Relaxed structures from a DFT study of Mn at the coincidence interface of Mo(110) with Ta-terminated WC-type TaN(0001)

They can include metastable forms and reference structures, such as a clean host or a free molecule. Learned potentials proposed many of the starting structures, and made any amorphous part.

A periodic cell (MnMo89N42Ta56, net moment 2.8 μB), relaxed in r2SCAN with the first 43 atoms held:
188
Lattice="0 7.7175 0 -13.6428 0 0 -0.8689 -1.413 24.5561" pbc="T T T"
Mo -1.758 2.197 0.004
N -2.921 0.584 20.647
N -0.978 2.755 20.648
N -3.889 3.339 20.65
N -1.952 5.534 20.647
N -7.773 -1.166 20.66
N -10.701 -0.664 20.681
N -13.643 -0.034 20.654
N -5.828 1.098 20.654
N -8.746 1.564 20.668
N -11.68 2.104 20.679
N -6.8 3.826 20.656
N -9.723 4.302 20.677
N -12.662 4.89 20.669
N -4.857 6.083 20.653
Ta -3.247 -0.994 22.13
Ta -6.16 -0.54 22.134
Ta -9.056 -0.163 22.14
Ta -11.999 0.39 22.127
Ta -1.297 1.133 22.113
Ta -4.219 1.757 22.135
Ta -7.124 2.152 22.134
Ta -10.029 2.562 22.143
Ta -12.984 3.204 22.12
Ta -2.275 3.939 22.121
Ta -5.192 4.478 22.135
Ta -8.088 4.849 22.136
Ta -11.01 5.319 22.138
Ta -13.963 6.031 22.116
Mo -5.319 0.777 24.472
Mo -13.533 0.854 24.507
Mo -8.064 0.914 24.455
Mo -10.793 0.975 24.521
Mo -3.522 3.332 24.538
Mo -14.448 3.413 24.513
Mo -6.231 3.389 24.458
Mo -11.696 3.512 24.545
Mo -8.98 3.528 24.464
Mo -4.416 5.9 24.501
Mo -12.614 6.034 24.532
Mo -7.147 6.01 24.453
Mo -1.721 5.962 24.546
Mo -9.89 6.125 24.488
Mo -8.104 1.012 2.146
Mo -5.386 0.983 2.14
Mo -6.292 3.567 2.134
Mo -7.196 6.151 2.139
Mo -13.564 0.987 2.218
Mo -10.836 1.016 2.185
Mo -2.66 0.968 2.181
Mo -3.573 3.542 2.17
Mo -0.829 3.549 2.204
Mo -11.75 3.581 2.204
Mo -9.008 3.588 2.162
Mo -12.658 6.144 2.217
Mo -4.48 6.12 2.151
Mo -1.743 6.113 2.192
Mo -9.921 6.163 2.172
Mo -12.654 2.284 4.413
Mo -9.921 2.289 4.406
Mo -7.204 2.286 4.391
Mo -4.485 2.274 4.39
Mo -1.755 2.277 4.41
Mo -2.666 4.845 4.403
Mo -13.571 4.855 4.416
Mo -10.828 4.86 4.41
Mo -8.111 4.863 4.391
Mo -5.394 4.85 4.387
Mo -11.74 7.43 4.412
Mo -9.014 7.435 4.399
Mo -6.301 7.427 4.384
Mo -3.576 7.417 4.396
Mo -0.841 7.426 4.412
Mo -13.573 1.001 6.64
Mo -10.834 1.007 6.646
Mo -8.111 1 6.649
Mo -5.393 0.99 6.638
Mo -2.667 0.993 6.624
Mo -11.742 3.575 6.641
Mo -9.017 3.576 6.649
Mo -6.302 3.568 6.641
Mo -3.58 3.563 6.627
Mo -0.841 3.566 6.633
Mo -12.652 6.143 6.635
Mo -4.486 6.135 6.632
Mo -1.757 6.141 6.625
Mo -9.927 6.153 6.649
Mo -7.198 6.139 6.654
Mo -0.842 -0.287 8.818
Mo -4.495 2.239 8.838
Mo -2.655 4.839 8.844
Mo -13.578 4.871 8.832
Mo -11.747 -0.26 8.868
Mo -9.014 -0.274 8.896
Mo -6.301 -0.308 8.884
Mo -3.566 -0.315 8.853
Mo -12.665 2.308 8.851
Mo -9.921 2.305 8.888
Mo -7.202 2.276 8.893
Mo -1.777 2.288 8.858
Mo -5.373 4.817 8.89
Mo -10.829 4.879 8.877
Mo -8.11 4.865 8.894
Mo -2.664 0.925 11.044
Mo -12.653 6.208 11.041
Mo -5.346 0.917 11.097
Mo -13.578 1.007 11.068
Mo -8.1 1.01 11.132
Mo -10.841 1.118 11.092
Mo -6.294 3.498 11.108
Mn -3.615 3.483 11.064
Mo -9.014 3.633 11.129
Mo -0.827 3.556 11.09
Mo -11.742 3.675 11.058
Mo -4.482 6.047 11.063
Mo -7.178 6.116 11.127
Mo -1.782 6.087 11.069
Mo -9.931 6.241 11.118
Ta -5.188 4.497 13.438
Ta -11.002 5.316 13.447
Ta -6.165 -0.5 13.459
Ta -9.054 -0.128 13.454
Ta -11.985 0.36 13.454
Ta -1.291 1.086 13.475
Ta -4.217 1.755 13.459
Ta -7.126 2.198 13.455
Ta -10.023 2.585 13.45
Ta -12.97 3.157 13.467
Ta -2.27 3.898 13.452
Ta -8.09 4.89 13.459
Ta -13.962 5.973 13.469
Ta -3.252 6.708 13.466
N -10.695 -0.664 14.913
N -13.632 -0.063 14.925
N -2.922 0.575 14.944
N -5.828 1.112 14.938
N -8.743 1.579 14.93
N -11.673 2.092 14.91
N -0.974 2.734 14.93
N -3.892 3.338 14.939
N -6.798 3.842 14.934
N -9.717 4.312 14.922
N -12.653 4.866 14.912
N -1.952 5.513 14.932
N -4.86 6.087 14.935
N -7.77 6.568 14.937
Ta -12.006 0.475 16.346
Ta -10.056 2.679 16.349
Ta -12.98 3.244 16.348
Ta -2.266 3.846 16.347
Ta -5.187 4.405 16.348
Ta -11.031 5.432 16.346
Ta -13.956 6.018 16.348
Ta -6.16 -0.568 16.353
Ta -9.081 -0.066 16.351
Ta -1.289 1.075 16.352
Ta -4.213 1.654 16.352
Ta -7.133 2.173 16.352
Ta -8.107 4.911 16.352
Ta -3.24 6.611 16.352
N -10.706 -0.625 17.795
N -13.631 -0.044 17.791
N -2.913 0.546 17.793
N -5.833 1.084 17.796
N -8.756 1.592 17.797
N -11.68 2.137 17.794
N -0.964 2.73 17.791
N -3.887 3.305 17.793
N -6.806 3.826 17.796
N -9.731 4.339 17.796
N -12.656 4.904 17.792
N -1.938 5.498 17.791
N -4.86 6.055 17.794
N -7.781 6.567 17.797
Ta -3.24 -1.102 19.235
Ta -6.161 -0.573 19.239
Ta -9.083 -0.071 19.243
Ta -12.007 0.481 19.24
Ta -1.291 1.084 19.233
Ta -4.214 1.654 19.237
Ta -7.134 2.166 19.24
Ta -10.058 2.677 19.244
Ta -12.982 3.253 19.238
Ta -2.266 3.853 19.233
Ta -5.187 4.402 19.237
Ta -8.109 4.905 19.241
Ta -11.033 5.434 19.243
Ta -13.958 6.028 19.235

A periodic cell (MnMo89N42Ta56, net moment 3.1 μB), relaxed in r2SCAN with the first 43 atoms held:
188
Lattice="0 7.7175 0 -13.6428 0 0 -0.8689 -1.413 24.5561" pbc="T T T"
Mo -1.758 2.197 0.004
N -2.921 0.584 20.647
N -0.978 2.755 20.648
N -3.889 3.339 20.65
N -1.952 5.534 20.647
N -7.773 -1.166 20.66
N -10.701 -0.664 20.681
N -13.643 -0.034 20.654
N -5.828 1.098 20.654
N -8.746 1.564 20.668
N -11.68 2.104 20.679
N -6.8 3.826 20.656
N -9.723 4.302 20.677
N -12.662 4.89 20.669
N -4.857 6.083 20.653
Ta -3.247 -0.994 22.13
Ta -6.16 -0.54 22.134
Ta -9.056 -0.163 22.14
Ta -11.999 0.39 22.127
Ta -1.297 1.133 22.113
Ta -4.219 1.757 22.135
Ta -7.124 2.152 22.134
Ta -10.029 2.562 22.143
Ta -12.984 3.204 22.12
Ta -2.275 3.939 22.121
Ta -5.192 4.478 22.135
Ta -8.088 4.849 22.136
Ta -11.01 5.319 22.138
Ta -13.963 6.031 22.116
Mo -5.319 0.777 24.472
Mo -13.533 0.854 24.507
Mo -8.064 0.914 24.455
Mo -10.793 0.975 24.521
Mo -3.522 3.332 24.538
Mo -14.448 3.413 24.513
Mo -6.231 3.389 24.458
Mo -11.696 3.512 24.545
Mo -8.98 3.528 24.464
Mo -4.416 5.9 24.501
Mo -12.614 6.034 24.532
Mo -7.147 6.01 24.453
Mo -1.721 5.962 24.546
Mo -9.89 6.125 24.488
Mo -8.101 1.014 2.147
Mo -5.385 0.985 2.139
Mo -6.29 3.567 2.133
Mo -7.197 6.152 2.14
Mo -13.559 0.988 2.218
Mo -10.834 1.018 2.186
Mo -2.656 0.968 2.181
Mo -3.571 3.544 2.168
Mo -0.826 3.549 2.206
Mo -11.748 3.585 2.202
Mo -9.008 3.59 2.162
Mo -12.656 6.146 2.219
Mo -4.478 6.123 2.155
Mo -1.74 6.114 2.19
Mo -9.919 6.165 2.172
Mo -12.648 2.286 4.417
Mo -9.916 2.296 4.405
Mo -7.203 2.291 4.388
Mo -4.48 2.275 4.387
Mo -1.751 2.28 4.406
Mo -2.659 4.847 4.403
Mo -13.564 4.858 4.416
Mo -10.824 4.864 4.412
Mo -8.104 4.865 4.391
Mo -5.39 4.854 4.385
Mo -11.734 7.433 4.415
Mo -9.012 7.44 4.403
Mo -6.297 7.432 4.386
Mo -3.571 7.418 4.391
Mo -0.837 7.43 4.414
Mo -13.56 1.005 6.63
Mo -10.827 1.011 6.648
Mo -5.387 0.993 6.635
Mo -2.654 0.997 6.633
Mo -11.736 3.581 6.645
Mo -6.294 3.567 6.64
Mo -3.572 3.571 6.624
Mo -0.827 3.573 6.628
Mo -7.201 6.145 6.646
Mo -4.48 6.14 6.628
Mo -1.745 6.148 6.63
Mo -12.644 6.152 6.637
Mo -9.917 6.153 6.649
Mo -8.108 1.005 6.65
Mo -9.022 3.583 6.66
Mo -3.558 -0.309 8.846
Mo -11.728 -0.232 8.844
Mo -1.741 2.281 8.817
Mo -2.647 4.84 8.832
Mo -13.573 4.877 8.839
Mo -9.011 -0.265 8.897
Mo -6.293 -0.301 8.88
Mo -0.805 -0.292 8.854
Mo -12.657 2.317 8.859
Mo -9.913 2.317 8.894
Mo -7.198 2.283 8.894
Mo -4.478 2.259 8.854
Mo -5.388 4.84 8.865
Mo -10.848 4.91 8.905
Mo -8.102 4.864 8.895
Mo -2.661 0.962 11.04
Mo -3.573 3.486 11.024
Mo -5.367 0.893 11.093
Mo -8.097 1.014 11.134
Mo -13.573 1.056 11.069
Mo -10.858 1.102 11.094
Mo -6.27 3.496 11.119
Mo -9.024 3.627 11.129
Mo -0.821 3.605 11.081
Mo -11.741 3.682 11.073
Mo -4.47 6.04 11.059
Mo -7.184 6.105 11.129
Mo -1.773 6.137 11.084
Mn -12.612 6.226 11.061
Mo -9.911 6.245 11.109
Ta -11.013 5.314 13.427
Ta -6.167 -0.5 13.457
Ta -9.061 -0.132 13.45
Ta -11.993 0.362 13.453
Ta -1.294 1.07 13.476
Ta -4.223 1.764 13.458
Ta -7.132 2.196 13.459
Ta -10.031 2.574 13.451
Ta -12.987 3.152 13.472
Ta -2.274 3.9 13.473
Ta -5.195 4.505 13.454
Ta -8.099 4.884 13.456
Ta -13.96 5.969 13.45
Ta -3.255 6.707 13.466
N -10.698 -0.664 14.911
N -13.64 -0.065 14.921
N -2.926 0.573 14.943
N -5.83 1.111 14.939
N -8.747 1.577 14.93
N -11.675 2.089 14.91
N -0.977 2.73 14.937
N -3.894 3.339 14.942
N -6.802 3.841 14.938
N -9.726 4.312 14.916
N -12.658 4.859 14.912
N -1.946 5.518 14.936
N -4.861 6.088 14.941
N -7.774 6.567 14.935
Ta -9.084 -0.067 16.349
Ta -12.008 0.473 16.344
Ta -10.059 2.679 16.347
Ta -12.983 3.243 16.349
Ta -11.034 5.431 16.341
Ta -13.957 6.016 16.344
Ta -6.163 -0.568 16.353
Ta -1.291 1.074 16.352
Ta -4.216 1.654 16.354
Ta -7.136 2.172 16.353
Ta -2.267 3.847 16.354
Ta -5.19 4.405 16.354
Ta -8.111 4.91 16.351
Ta -3.241 6.612 16.354
N -10.708 -0.626 17.793
N -13.632 -0.045 17.79
N -2.914 0.546 17.794
N -5.835 1.083 17.797
N -8.758 1.591 17.797
N -11.681 2.136 17.793
N -0.965 2.729 17.793
N -3.889 3.304 17.796
N -6.809 3.826 17.797
N -9.734 4.339 17.795
N -12.657 4.903 17.791
N -1.938 5.499 17.793
N -4.862 6.056 17.796
N -7.784 6.566 17.797
Ta -3.241 -1.102 19.236
Ta -6.162 -0.573 19.239
Ta -9.085 -0.071 19.242
Ta -12.008 0.481 19.239
Ta -1.291 1.083 19.233
Ta -4.215 1.654 19.238
Ta -7.136 2.166 19.24
Ta -10.059 2.677 19.244
Ta -12.982 3.253 19.238
Ta -2.267 3.853 19.235
Ta -5.189 4.402 19.239
Ta -8.11 4.904 19.241
Ta -11.034 5.434 19.241
Ta -13.958 6.028 19.234

A periodic cell (MnMo89N42Ta56, net moment 2.8 μB), relaxed in r2SCAN with the first 43 atoms held:
188
Lattice="0 7.7175 0 -13.6428 0 0 -0.8689 -1.413 24.5561" pbc="T T T"
Mo -1.758 2.197 0.004
N -2.921 0.584 20.647
N -0.978 2.755 20.648
N -3.889 3.339 20.65
N -1.952 5.534 20.647
N -7.773 -1.166 20.66
N -10.701 -0.664 20.681
N -13.643 -0.034 20.654
N -5.828 1.098 20.654
N -8.746 1.564 20.668
N -11.68 2.104 20.679
N -6.8 3.826 20.656
N -9.723 4.302 20.677
N -12.662 4.89 20.669
N -4.857 6.083 20.653
Ta -3.247 -0.994 22.13
Ta -6.16 -0.54 22.134
Ta -9.056 -0.163 22.14
Ta -11.999 0.39 22.127
Ta -1.297 1.133 22.113
Ta -4.219 1.757 22.135
Ta -7.124 2.152 22.134
Ta -10.029 2.562 22.143
Ta -12.984 3.204 22.12
Ta -2.275 3.939 22.121
Ta -5.192 4.478 22.135
Ta -8.088 4.849 22.136
Ta -11.01 5.319 22.138
Ta -13.963 6.031 22.116
Mo -5.319 0.777 24.472
Mo -13.533 0.854 24.507
Mo -8.064 0.914 24.455
Mo -10.793 0.975 24.521
Mo -3.522 3.332 24.538
Mo -14.448 3.413 24.513
Mo -6.231 3.389 24.458
Mo -11.696 3.512 24.545
Mo -8.98 3.528 24.464
Mo -4.416 5.9 24.501
Mo -12.614 6.034 24.532
Mo -7.147 6.01 24.453
Mo -1.721 5.962 24.546
Mo -9.89 6.125 24.488
Mo -8.1 1.005 2.15
Mo -5.385 0.976 2.14
Mo -6.289 3.56 2.136
Mo -7.196 6.143 2.137
Mo -13.562 0.979 2.218
Mo -10.835 1.008 2.186
Mo -2.659 0.959 2.182
Mo -3.571 3.534 2.168
Mo -0.828 3.54 2.206
Mo -11.747 3.574 2.202
Mo -9.007 3.582 2.16
Mo -12.657 6.136 2.218
Mo -4.48 6.113 2.154
Mo -1.742 6.107 2.191
Mo -9.919 6.155 2.172
Mo -12.651 2.268 4.415
Mo -9.917 2.277 4.405
Mo -7.202 2.273 4.387
Mo -4.482 2.259 4.39
Mo -1.752 2.262 4.411
Mo -13.565 4.84 4.412
Mo -10.826 4.846 4.41
Mo -8.105 4.847 4.393
Mo -5.391 4.836 4.385
Mo -2.663 4.831 4.404
Mo -11.736 7.415 4.411
Mo -9.01 7.422 4.401
Mo -6.295 7.413 4.39
Mo -3.572 7.401 4.396
Mo -0.839 7.411 4.414
Mo -13.563 0.973 6.634
Mo -10.828 0.984 6.646
Mo -8.105 0.98 6.649
Mo -5.39 0.971 6.638
Mo -2.665 0.97 6.628
Mo -3.572 3.542 6.631
Mo -0.837 3.547 6.627
Mo -11.737 3.552 6.64
Mo -9.013 3.557 6.649
Mo -12.653 6.126 6.642
Mo -9.92 6.131 6.649
Mo -7.198 6.12 6.649
Mo -4.479 6.112 6.634
Mo -1.748 6.117 6.626
Mo -6.287 3.541 6.652
Mo -3.577 -0.364 8.833
Mo -1.738 2.24 8.839
Mo -12.658 2.281 8.846
Mo -13.569 4.837 8.825
Mo -2.645 4.802 8.845
Mo -11.742 -0.29 8.862
Mo -9.007 -0.298 8.896
Mo -6.289 -0.333 8.884
Mo -0.86 -0.304 8.851
Mo -4.455 2.209 8.883
Mo -9.912 2.278 8.886
Mo -7.196 2.256 8.892
Mo -8.101 4.837 8.9
Mo -5.386 4.801 8.876
Mo -10.824 4.857 8.876
Mo -3.569 3.443 11.046
Mo -12.65 6.155 11.047
Mo -5.376 0.866 11.093
Mn -2.691 0.883 11.064
Mo -13.544 0.965 11.077
Mo -8.09 0.993 11.133
Mo -10.83 1.085 11.083
Mo -6.256 3.475 11.121
Mo -0.86 3.491 11.089
Mo -11.736 3.638 11.051
Mo -9.009 3.609 11.129
Mo -4.439 6.016 11.073
Mo -1.741 6.045 11.06
Mo -7.177 6.085 11.131
Mo -9.924 6.22 11.114
Ta -4.224 1.774 13.436
Ta -10.032 2.585 13.448
Ta -11.009 5.323 13.447
Ta -6.167 -0.505 13.454
Ta -9.058 -0.129 13.454
Ta -11.991 0.379 13.458
Ta -1.305 1.125 13.451
Ta -7.131 2.189 13.46
Ta -12.986 3.179 13.468
Ta -2.281 3.941 13.477
Ta -5.202 4.508 13.459
Ta -8.094 4.884 13.457
Ta -13.966 6.016 13.467
Ta -3.254 6.724 13.461
N -10.701 -0.657 14.912
N -13.645 -0.037 14.919
N -2.928 0.589 14.939
N -5.831 1.116 14.934
N -8.748 1.581 14.928
N -11.68 2.104 14.909
N -0.98 2.751 14.931
N -3.896 3.348 14.936
N -6.803 3.843 14.939
N -9.725 4.316 14.92
N -12.66 4.883 14.914
N -1.953 5.537 14.945
N -4.863 6.097 14.94
N -7.775 6.57 14.935
Ta -12.01 0.485 16.346
Ta -1.295 1.087 16.345
Ta -4.217 1.662 16.347
Ta -10.06 2.685 16.348
Ta -12.985 3.256 16.348
Ta -11.036 5.439 16.346
Ta -13.96 6.031 16.349
Ta -6.164 -0.562 16.352
Ta -9.086 -0.062 16.35
Ta -7.137 2.177 16.353
Ta -2.269 3.858 16.354
Ta -5.191 4.411 16.353
Ta -8.112 4.915 16.352
Ta -3.243 6.624 16.352
N -10.709 -0.62 17.795
N -13.635 -0.035 17.79
N -2.916 0.554 17.792
N -5.835 1.088 17.795
N -8.759 1.595 17.797
N -11.684 2.143 17.793
N -0.966 2.736 17.791
N -3.89 3.309 17.793
N -6.809 3.829 17.797
N -9.734 4.343 17.796
N -12.659 4.911 17.792
N -1.941 5.507 17.793
N -4.863 6.061 17.795
N -7.784 6.57 17.797
Ta -3.242 -1.098 19.235
Ta -6.162 -0.571 19.239
Ta -9.085 -0.069 19.243
Ta -12.009 0.485 19.239
Ta -1.292 1.088 19.232
Ta -4.216 1.657 19.236
Ta -7.136 2.168 19.24
Ta -10.06 2.68 19.244
Ta -12.984 3.257 19.237
Ta -2.268 3.857 19.234
Ta -5.189 4.405 19.238
Ta -8.11 4.906 19.241
Ta -11.035 5.436 19.243
Ta -13.96 6.032 19.235

A periodic cell (MnMo89N42Ta56, net moment 3.1 μB), relaxed in r2SCAN with the first 43 atoms held:
188
Lattice="0 7.7175 0 -13.6428 0 0 -0.8689 -1.413 24.5561" pbc="T T T"
Mo -1.758 2.197 0.004
N -2.921 0.584 20.647
N -0.978 2.755 20.648
N -3.889 3.339 20.65
N -1.952 5.534 20.647
N -7.773 -1.166 20.66
N -10.701 -0.664 20.681
N -13.643 -0.034 20.654
N -5.828 1.098 20.654
N -8.746 1.564 20.668
N -11.68 2.104 20.679
N -6.8 3.826 20.656
N -9.723 4.302 20.677
N -12.662 4.89 20.669
N -4.857 6.083 20.653
Ta -3.247 -0.994 22.13
Ta -6.16 -0.54 22.134
Ta -9.056 -0.163 22.14
Ta -11.999 0.39 22.127
Ta -1.297 1.133 22.113
Ta -4.219 1.757 22.135
Ta -7.124 2.152 22.134
Ta -10.029 2.562 22.143
Ta -12.984 3.204 22.12
Ta -2.275 3.939 22.121
Ta -5.192 4.478 22.135
Ta -8.088 4.849 22.136
Ta -11.01 5.319 22.138
Ta -13.963 6.031 22.116
Mo -5.319 0.777 24.472
Mo -13.533 0.854 24.507
Mo -8.064 0.914 24.455
Mo -10.793 0.975 24.521
Mo -3.522 3.332 24.538
Mo -14.448 3.413 24.513
Mo -6.231 3.389 24.458
Mo -11.696 3.512 24.545
Mo -8.98 3.528 24.464
Mo -4.416 5.9 24.501
Mo -12.614 6.034 24.532
Mo -7.147 6.01 24.453
Mo -1.721 5.962 24.546
Mo -9.89 6.125 24.488
Mo -8.099 1.006 2.148
Mo -5.382 0.976 2.139
Mo -6.289 3.56 2.136
Mo -7.193 6.144 2.136
Mo -13.559 0.979 2.219
Mo -10.833 1.01 2.183
Mo -2.656 0.96 2.179
Mo -3.568 3.536 2.171
Mo -0.824 3.539 2.203
Mo -11.745 3.575 2.203
Mo -9.006 3.582 2.16
Mo -12.652 6.136 2.217
Mo -4.478 6.114 2.153
Mo -1.738 6.106 2.191
Mo -9.916 6.156 2.172
Mo -12.643 2.269 4.415
Mo -9.913 2.277 4.405
Mo -7.195 2.273 4.384
Mo -4.477 2.26 4.387
Mo -1.745 2.262 4.411
Mo -13.561 4.841 4.413
Mo -10.82 4.847 4.411
Mo -8.102 4.849 4.396
Mo -5.385 4.839 4.386
Mo -2.657 4.83 4.399
Mo -11.729 7.414 4.416
Mo -9.006 7.425 4.397
Mo -6.293 7.417 4.385
Mo -3.565 7.401 4.393
Mo -0.836 7.411 4.41
Mo -13.549 0.976 6.629
Mo -10.821 0.984 6.647
Mo -5.38 0.967 6.635
Mo -2.655 0.975 6.625
Mo -6.289 3.544 6.642
Mo -3.565 3.545 6.626
Mo -11.728 3.556 6.64
Mo -9.002 3.552 6.645
Mo -0.824 3.551 6.631
Mo -12.643 6.126 6.63
Mo -9.912 6.129 6.649
Mo -7.195 6.122 6.646
Mo -4.473 6.112 6.631
Mo -1.734 6.117 6.636
Mo -8.109 0.982 6.656
Mo -3.555 -0.344 8.849
Mo -0.824 -0.317 8.817
Mo -1.729 2.242 8.823
Mo -12.652 2.273 8.848
Mo -2.636 4.807 8.84
Mo -10.808 4.878 8.845
Mo -11.734 -0.29 8.868
Mo -8.996 -0.294 8.896
Mo -6.285 -0.327 8.883
Mo -4.471 2.233 8.855
Mo -9.928 2.298 8.908
Mo -7.188 2.251 8.889
Mo -13.53 4.827 8.865
Mo -8.096 4.839 8.897
Mo -5.38 4.809 8.868
Mo -2.657 0.902 11.025
Mo -3.563 3.447 11.035
Mo -5.355 0.867 11.102
Mo -13.536 1.008 11.068
Mo -8.1 0.981 11.129
Mo -10.82 1.066 11.085
Mo -6.263 3.465 11.12
Mo -0.846 3.531 11.098
Mn -11.683 3.621 11.061
Mo -8.988 3.604 11.118
Mo -4.458 5.998 11.066
Mo -7.174 6.087 11.131
Mo -1.736 6.091 11.068
Mo -12.645 6.177 11.063
Mo -9.942 6.186 11.108
Ta -10.048 2.59 13.43
Ta -12.989 3.199 13.45
Ta -6.173 -0.505 13.457
Ta -9.069 -0.14 13.451
Ta -12.008 0.392 13.464
Ta -1.305 1.119 13.472
Ta -4.23 1.773 13.455
Ta -7.14 2.184 13.456
Ta -2.286 3.932 13.473
Ta -5.203 4.506 13.455
Ta -8.102 4.88 13.451
Ta -11.023 5.337 13.452
Ta -13.969 6.005 13.481
Ta -3.259 6.725 13.464
N -10.706 -0.655 14.912
N -13.646 -0.039 14.931
N -2.929 0.59 14.941
N -5.836 1.114 14.937
N -8.759 1.583 14.921
N -11.688 2.106 14.908
N -0.976 2.754 14.934
N -3.897 3.347 14.942
N -6.807 3.841 14.935
N -9.729 4.318 14.915
N -12.668 4.889 14.919
N -1.959 5.533 14.945
N -4.866 6.095 14.94
N -7.78 6.569 14.933
Ta -9.089 -0.06 16.348
Ta -12.013 0.487 16.348
Ta -10.065 2.686 16.342
Ta -12.986 3.256 16.345
Ta -8.115 4.915 16.349
Ta -11.038 5.44 16.346
Ta -6.168 -0.563 16.353
Ta -1.296 1.088 16.353
Ta -4.221 1.661 16.353
Ta -7.142 2.176 16.35
Ta -2.271 3.857 16.355
Ta -5.195 4.41 16.353
Ta -13.963 6.031 16.354
Ta -3.247 6.622 16.354
N -10.71 -0.619 17.795
N -13.636 -0.035 17.794
N -2.918 0.553 17.795
N -5.839 1.087 17.795
N -8.762 1.597 17.794
N -11.685 2.144 17.793
N -0.966 2.737 17.793
N -3.892 3.31 17.795
N -6.813 3.829 17.795
N -9.736 4.344 17.794
N -12.66 4.91 17.794
N -1.943 5.506 17.795
N -4.866 6.06 17.796
N -7.787 6.57 17.795
Ta -3.243 -1.098 19.236
Ta -6.164 -0.571 19.239
Ta -9.086 -0.069 19.242
Ta -12.009 0.485 19.24
Ta -1.293 1.088 19.234
Ta -4.217 1.657 19.238
Ta -7.137 2.168 19.239
Ta -10.061 2.68 19.242
Ta -12.984 3.257 19.238
Ta -2.269 3.856 19.235
Ta -5.19 4.405 19.238
Ta -8.112 4.907 19.24
Ta -11.035 5.437 19.243
Ta -13.96 6.032 19.236
